Relaxed point defects in FeMn5Cr6N12 (P4/mmm)

Each is one defect in a periodic cell, named by the atoms that it adds and removes. Nearby atoms may have rearranged, and its site needn't be the most stable one. Unless it was free, the lattice is the bulk crystal's, which may come from another functional.

One N vacancy (Cr48Fe8Mn40N95, net moment 0.5 μB), relaxed in r2SCAN:
191
Lattice="0 0 -25.2083 5.871 5.871 25.2083 14.6698 2.9432 25.2083" pbc="T T T"
N 0.013 0.013 -23.012
Cr 0.001 0.001 -20.974
N 0.002 0.002 -18.88
Mn 1.468 1.468 -18.877
N 1.468 1.468 -16.778
N 0 0 -14.726
Cr 1.468 1.468 -14.707
Cr 4.402 1.47 -14.709
Mn 0 0 -12.604
N 1.468 1.468 -12.604
N 4.401 1.47 -12.604
N 0 0 -10.482
Cr 1.468 1.468 -10.501
Cr 4.402 1.47 -10.499
Cr 7.335 1.472 -10.5
N 2.935 2.935 -10.482
N 1.468 1.468 -8.431
N 4.402 1.47 -8.437
N 7.335 1.472 -8.436
Cr 2.937 2.937 -8.406
Cr 5.869 2.937 -8.403
N 0.002 0.002 -6.328
Mn 1.468 1.468 -6.331
Mn 4.402 1.468 -6.318
Mn 7.332 1.475 -6.317
N 2.934 2.934 -6.328
N 5.868 2.939 -6.318
N 1.468 1.468 -4.298
Cr 0.001 0.001 -4.234
N 4.402 1.471 -4.237
Cr 2.934 2.934 -4.234
Cr 5.871 2.935 -4.219
Cr 8.803 2.939 -4.222
N 4.403 4.403 -4.247
N 0.013 0.013 -2.196
Mn 1.468 1.468 -2.163
N 2.923 2.923 -2.196
N 5.876 2.931 -2.169
N 8.803 2.939 -2.179
N 11.73 2.948 -2.169
Mn 4.394 1.461 -2.115
Mn 4.403 4.403 -2.107
Mn 7.346 4.413 -2.115
N 4.258 1.495 0
N 7.309 1.498 0
Fe 8.803 2.939 0
Fe 11.763 2.914 0
Fe 2.962 2.962 0
Fe 5.842 2.964 0
N 4.403 4.403 0
N 10.296 4.381 0
N 7.312 4.548 0
Fe 5.845 5.845 0
Mn 4.394 1.461 2.115
Mn 4.403 4.403 2.107
Mn 7.346 4.413 2.115
Mn 10.263 4.415 2.087
Mn 1.468 1.468 2.163
N 2.923 2.923 2.196
N 5.876 2.931 2.169
N 8.803 2.939 2.179
N 11.73 2.948 2.169
N 4.402 1.471 4.237
Cr 2.934 2.934 4.234
Cr 5.871 2.935 4.219
Cr 8.803 2.939 4.222
Cr 11.734 2.944 4.219
N 4.403 4.403 4.247
N 7.336 4.405 4.237
N 10.27 4.408 4.239
N 13.203 4.408 4.237
Cr 8.807 5.87 4.24
N 1.468 1.468 4.298
Mn 4.402 1.468 6.318
Mn 7.332 1.475 6.317
N 2.934 2.934 6.328
N 5.868 2.939 6.318
N 8.803 2.939 6.319
N 11.738 2.94 6.318
Mn 4.403 4.403 6.316
Mn 7.338 4.405 6.318
Mn 10.273 4.404 6.317
Mn 13.203 4.411 6.318
N 8.805 5.872 6.332
N 11.738 5.875 6.319
N 4.402 1.47 8.437
N 7.335 1.472 8.436
Cr 2.937 2.937 8.406
Cr 5.869 2.937 8.403
Cr 8.803 2.939 8.404
Cr 11.736 2.942 8.403
N 4.403 4.403 8.433
N 7.337 4.405 8.437
N 10.271 4.407 8.436
N 13.204 4.409 8.437
Cr 5.87 5.87 8.406
Cr 8.806 5.871 8.405
Cr 11.738 5.875 8.404
Cr 7.335 1.472 10.5
N 2.935 2.935 10.482
N 5.869 2.938 10.482
N 8.803 2.939 10.479
N 11.736 2.941 10.482
Cr 4.403 4.403 10.5
Cr 7.337 4.405 10.499
Cr 10.271 4.407 10.5
Cr 13.204 4.409 10.499
N 8.804 5.873 10.487
N 11.738 5.875 10.479
N 14.672 5.877 10.487
N 7.335 1.472 12.604
Mn 2.936 2.936 12.604
Mn 5.869 2.937 12.604
Mn 8.803 2.939 12.604
Mn 11.736 2.942 12.604
N 4.403 4.403 12.604
N 7.337 4.405 12.604
N 10.27 4.407 12.604
N 13.204 4.409 12.604
Mn 8.806 5.872 12.604
Mn 11.738 5.875 12.604
Mn 14.67 5.878 12.604
N 5.869 2.938 14.727
N 8.803 2.939 14.73
N 11.736 2.941 14.727
Cr 4.403 4.403 14.708
Cr 7.337 4.405 14.709
Cr 10.271 4.407 14.709
Cr 13.204 4.409 14.709
N 8.804 5.873 14.722
N 11.738 5.875 14.73
N 14.672 5.877 14.722
Cr 8.803 2.939 16.804
Cr 11.736 2.942 16.805
N 4.403 4.403 16.775
N 7.337 4.405 16.771
N 10.271 4.407 16.773
N 13.204 4.409 16.771
Cr 5.87 5.87 16.803
Cr 8.806 5.871 16.803
Cr 11.738 5.875 16.804
Cr 14.67 5.878 16.803
N 16.14 7.345 16.771
N 8.803 2.939 18.889
N 11.738 2.94 18.89
Mn 4.403 4.403 18.893
Mn 7.338 4.405 18.89
Mn 10.273 4.404 18.891
Mn 13.203 4.411 18.89
N 8.805 5.872 18.876
N 11.738 5.875 18.889
N 14.671 5.877 18.876
Mn 16.138 7.345 18.89
Cr 11.734 2.944 20.99
N 7.336 4.405 20.972
N 10.27 4.408 20.97
N 13.203 4.408 20.972
Cr 8.807 5.87 20.969
Cr 11.738 5.875 20.986
Cr 14.669 5.88 20.969
N 13.207 7.342 20.97
N 16.141 7.345 20.972
N 8.79 5.888 23.002
N 11.738 5.875 23.03
N 14.686 5.862 23.002
Mn 10.263 4.415 23.121
Mn 13.212 4.418 23.093
Mn 13.214 7.335 23.121
Mn 16.13 7.337 23.093
N 13.347 4.384 25.208
Fe 14.727 5.822 25.208
Fe 8.75 5.928 25.208
Fe 11.738 5.875 25.208
N 16.165 7.202 25.208
Mn 13.212 4.418 27.323
Mn 13.214 7.335 27.296
Mn 16.13 7.337 27.323
N 8.79 5.888 27.415
N 11.738 5.875 27.387
N 14.686 5.862 27.415
Cr 11.738 5.875 29.431
Cr 14.669 5.88 29.448
N 13.207 7.342 29.447
N 16.141 7.345 29.445
N 14.671 5.877 31.541
Mn 16.138 7.345 31.526
Cr 14.67 5.878 33.614
N 16.14 7.345 33.645
Cr 16.14 7.345 35.708
N 16.139 7.344 37.812
Cr 16.14 7.345 39.917
